Relaxed surfaces of CuInS2 (I-42d)

Miller indices refer to the conventional cell with roughly a = 5.5 Å, c = 11.1 Å. A slab's termination, or an adsorbate's site, needn't be the most stable one. Unless it was free, the lattice is the bulk crystal's, which may come from another functional.

A (110) slab with N added as an adsorbate (4 Cu, 4 In, 1 N and 8 S atoms, net moment 1 μB), relaxed in RPBE with the first 8 atoms held:
17
Lattice="6.9467 0 0 -2.3505 6.537 0 0 0 20.551" pbc="T T F"
S 3.566 2.587 5.843
S -1.176 5.598 5.948
In 3.282 0.281 6.508
Cu 5.518 3.409 6.552
Cu 2.452 3.1 7.801
S 0.139 2.47 7.934
In 4.62 6.465 8.018
S 2.284 5.512 8.179
S 3.474 2.337 9.845
Cu 3.622 0.042 10.096
In -1.075 3.089 10.106
S -1.057 5.672 10.062
Cu 0.107 0.214 11.634
N 1.713 6.035 11.848
S -0.008 2.351 12.241
In 2.717 2.745 12.467
S 2.964 5.716 12.721

A (110) slab with N added as an adsorbate (4 Cu, 4 In, 1 N and 8 S atoms, net moment 1 μB), relaxed in RPBE with the first 8 atoms held:
17
Lattice="6.9467 0 0 -2.3505 6.537 0 0 0 20.551" pbc="T T F"
S 3.566 2.587 5.843
S -1.176 5.598 5.948
In 3.282 0.281 6.508
Cu 5.518 3.409 6.552
Cu 2.452 3.1 7.801
S 0.139 2.47 7.934
In 4.62 6.465 8.018
S 2.284 5.512 8.179
S 3.453 2.33 9.823
Cu 1.17 6.534 10.005
In -1.1 3.118 10.099
S -1.067 5.706 10.128
Cu 6.795 0.278 11.466
S 2.302 6.203 12.021
S -0.059 2.365 12.239
In 2.535 2.879 12.313
N 2.189 4.993 13.039

A (001) slab (6 Cu, 6 In and 12 S atoms), relaxed in r2SCAN+rVV10:
24
Lattice="5.4963 0 0 0 5.4963 0 0 0 30.9742" pbc="T T F"
S 1.491 1.72 6.935
In 2.4 0.354 8.583
Cu 0.339 2.274 8.707
S 1.397 3.981 9.895
S 4.168 1.505 9.964
Cu 2.754 2.753 11.295
In -0.001 5.429 11.35
S 1.539 1.366 12.696
S 3.947 4.09 12.732
In 0.005 2.717 14.104
Cu 2.736 5.489 14.096
S 4.122 1.185 15.487
S 1.374 4.264 15.487
In 2.743 2.717 16.87
Cu 0.013 5.489 16.878
S 4.297 4.09 18.242
S 1.209 1.366 18.279
In 2.749 5.429 19.624
Cu 5.49 2.753 19.68
S 4.077 1.505 21.011
S 1.351 3.981 21.079
Cu 2.409 2.274 22.267
In 0.348 0.354 22.391
S 1.258 1.72 24.039

A (101) slab (10 Cu, 10 In and 20 S atoms), relaxed in r2SCAN+rVV10 with the first 16 atoms held:
40
Lattice="5.4963 0 0 -2.7482 6.1884 0 0 0 38.4914" pbc="T T F"
In 0 2.527 14.557
S 3.962 0.675 15.173
In 2.748 5.011 15.788
S 1.374 3.088 16.548
Cu 2.748 1.307 17.019
S -1.214 5.643 17.635
Cu 0 3.791 18.25
S 4.122 2.01 18.722
In 0 0.086 19.482
S 1.214 4.423 20.097
In 2.748 2.57 20.713
S 1.374 0.647 21.472
Cu 0 5.054 21.944
S -1.214 3.202 22.56
Cu 0 1.35 23.175
S 1.374 5.757 23.647
S 1.278 4.279 7.45
Cu 2.751 5.684 8.053
Cu 2.445 2.935 8.747
S 1.486 0.791 8.902
In 0.122 4.947 9.505
S 4.028 3.151 10.272
In 0.007 1.234 10.879
S 1.357 5.521 11.615
Cu 2.752 3.76 12.089
S 1.541 1.902 12.713
Cu 2.748 0.043 13.322
S -1.374 4.452 13.8
In 2.748 3.835 24.41
S 1.211 1.979 25.02
In 2.762 0.143 25.642
S -1.354 4.399 26.391
Cu 0.015 2.603 26.902
S 4.268 0.761 27.503
Cu 2.837 5.158 28.135
S 1.49 3.304 28.521
In 2.745 1.296 29.43
In -0.365 3.694 30.04
S -1.609 5.756 30.074
S 4.139 1.951 31.306

A (110) slab (10 Cu, 10 In and 20 S atoms), relaxed in r2SCAN+rVV10 with the first 16 atoms held:
40
Lattice="6.7712 0 0 -2.3097 6.3651 0 0 0 32.0563" pbc="T T F"
S 2.276 5.662 13
Cu 0 0 13.113
In 2.231 3.183 13.113
S -0.085 2.294 13.227
S -1.24 5.477 14.943
In 3.386 0 15.057
Cu -1.155 3.183 15.057
S 3.431 2.48 15.17
S 0.045 2.48 16.886
In 0 0 17
Cu 2.231 3.183 17
S 2.146 5.477 17.113
S 3.301 2.294 18.829
Cu 3.386 0 18.943
In -1.155 3.183 18.943
S -1.109 5.662 19.057
S 3.428 2.624 7.072
S -1.229 5.53 7.183
In 3.115 0.385 7.773
Cu 5.335 3.393 7.845
Cu 2.372 3.063 9.032
S 0.11 2.457 9.145
In 4.404 6.337 9.22
S 2.131 5.398 9.345
S 3.312 2.303 11.04
In -1.139 3.193 11.17
Cu 1.073 6.36 11.155
S -1.122 5.671 11.283
S 2.264 5.671 20.774
In 2.247 3.193 20.886
Cu 4.458 6.36 20.901
S -0.073 2.303 21.016
S -1.255 5.398 22.711
In 1.019 6.337 22.837
S 3.495 2.457 22.912
Cu -1.014 3.063 23.024
Cu 1.949 3.393 24.211
In 6.501 0.385 24.283
S 2.157 5.53 24.874
S 0.042 2.624 24.985

A (217) slab (16 Cu, 16 In and 32 S atoms), relaxed in r2SCAN+rVV10 with the first 24 atoms held:
64
Lattice="10.3087 0 0 -1.4653 12.2025 0 0 0 24.8653" pbc="T T F"
Cu 7.43 5.844 10.499
S -0.796 6.785 10.743
Cu 2.276 1.511 10.832
S 4.444 2.246 11.037
In 5.965 9.381 11.165
S 8.304 10.209 11.253
In 0.81 5.049 11.498
S 3.064 6.083 11.625
Cu 5.965 0.716 11.831
S 8.047 1.658 12.075
Cu -0.655 8.586 12.164
S 1.513 9.321 12.369
In 4.499 4.254 12.496
S 6.839 5.081 12.585
In 8.188 12.124 12.829
S 1.599 0.956 12.957
Cu 3.034 7.791 13.162
S 5.117 8.733 13.406
Cu 8.188 3.459 13.495
S 0.048 4.194 13.7
In 1.569 11.329 13.828
S 3.908 12.157 13.917
In 6.723 6.997 14.161
S 8.977 8.031 14.288
In 6.648 7.334 7.173
S 5.303 1.277 7.289
S 8.669 9.19 7.528
In 2.835 1.352 7.771
S 3.869 4.934 7.794
S 8.878 0.301 8.175
Cu 6.701 0.102 8.496
Cu 2.232 3.834 8.57
S 2.379 8.237 8.606
In 5.373 3.256 8.822
In -0.027 8.021 8.758
S 7.618 4.201 8.928
Cu 8.728 10.891 9.079
S 0.549 11.837 9.438
Cu 3.724 6.457 9.45
In 8.767 2.166 9.699
S 5.846 7.357 9.777
S 0.827 3.078 10.011
In 2.292 10.184 10.124
S 4.525 11.211 10.325
Cu 1.449 2.598 14.669
S 3.672 3.458 14.738
Cu 5.039 10.453 14.958
S 7.369 11.459 15.114
S 2.452 6.88 15.227
Cu 9.012 10.011 15.256
In -0.015 6.132 15.372
In 5.363 1.798 15.553
Cu 4.142 5.439 15.557
S 7.518 3.033 15.724
In 9.479 1.542 16.026
In 2.821 9.092 16.132
S 0.74 10.495 16.054
S 5.911 6.415 16.399
Cu 7.695 5.157 16.687
Cu 2.747 0.307 16.845
S 1.355 1.998 16.89
S 4.438 10.66 17.18
S -0.611 5.286 17.493
S 4.844 0.296 17.558

A (217) slab (16 Cu, 16 In and 32 S atoms), relaxed in r2SCAN+rVV10 with the first 24 atoms held:
64
Lattice="10.3087 0 0 -1.4653 12.2025 0 0 0 24.8653" pbc="T T F"
Cu 7.43 5.844 10.499
S -0.796 6.785 10.743
Cu 2.276 1.511 10.832
S 4.444 2.246 11.037
In 5.965 9.381 11.165
S 8.304 10.209 11.253
In 0.81 5.049 11.498
S 3.064 6.083 11.625
Cu 5.965 0.716 11.831
S 8.047 1.658 12.075
Cu -0.655 8.586 12.164
S 1.513 9.321 12.369
In 4.499 4.254 12.496
S 6.839 5.081 12.585
In 8.188 12.124 12.829
S 1.599 0.956 12.957
Cu 3.034 7.791 13.162
S 5.117 8.733 13.406
Cu 8.188 3.459 13.495
S 0.048 4.194 13.7
In 1.569 11.329 13.828
S 3.908 12.157 13.917
In 6.723 6.997 14.161
S 8.977 8.031 14.288
In 6.654 7.337 7.181
S 5.286 1.255 7.29
S 8.676 9.197 7.533
In 2.767 1.342 7.652
S 3.851 4.941 7.81
S 8.889 0.297 8.185
Cu 6.713 0.103 8.491
Cu 2.213 3.815 8.552
S 2.388 8.25 8.61
In 5.341 3.234 8.8
In -0.017 8.027 8.761
S 7.59 4.195 8.932
Cu 8.762 10.897 9.081
S 0.566 11.852 9.442
Cu 3.725 6.491 9.45
In 8.767 2.174 9.694
S 5.851 7.357 9.783
S 0.824 3.077 10.019
In 2.292 10.204 10.122
S 4.533 11.214 10.325
Cu 1.449 2.589 14.667
S 3.67 3.462 14.744
Cu 5.033 10.451 14.959
S 7.364 11.449 15.115
S 2.459 6.883 15.233
Cu 9.012 10.007 15.259
In -0.007 6.132 15.363
In 5.355 1.798 15.552
Cu 4.146 5.442 15.565
S 7.523 3.02 15.719
In 9.48 1.522 16.02
In 2.809 9.098 16.134
S 0.734 10.504 16.059
S 5.93 6.391 16.401
Cu 7.711 5.123 16.687
Cu 2.742 0.317 16.849
S 1.345 2.007 16.893
S 4.431 10.663 17.182
S -0.606 5.32 17.501
S 4.841 0.301 17.561
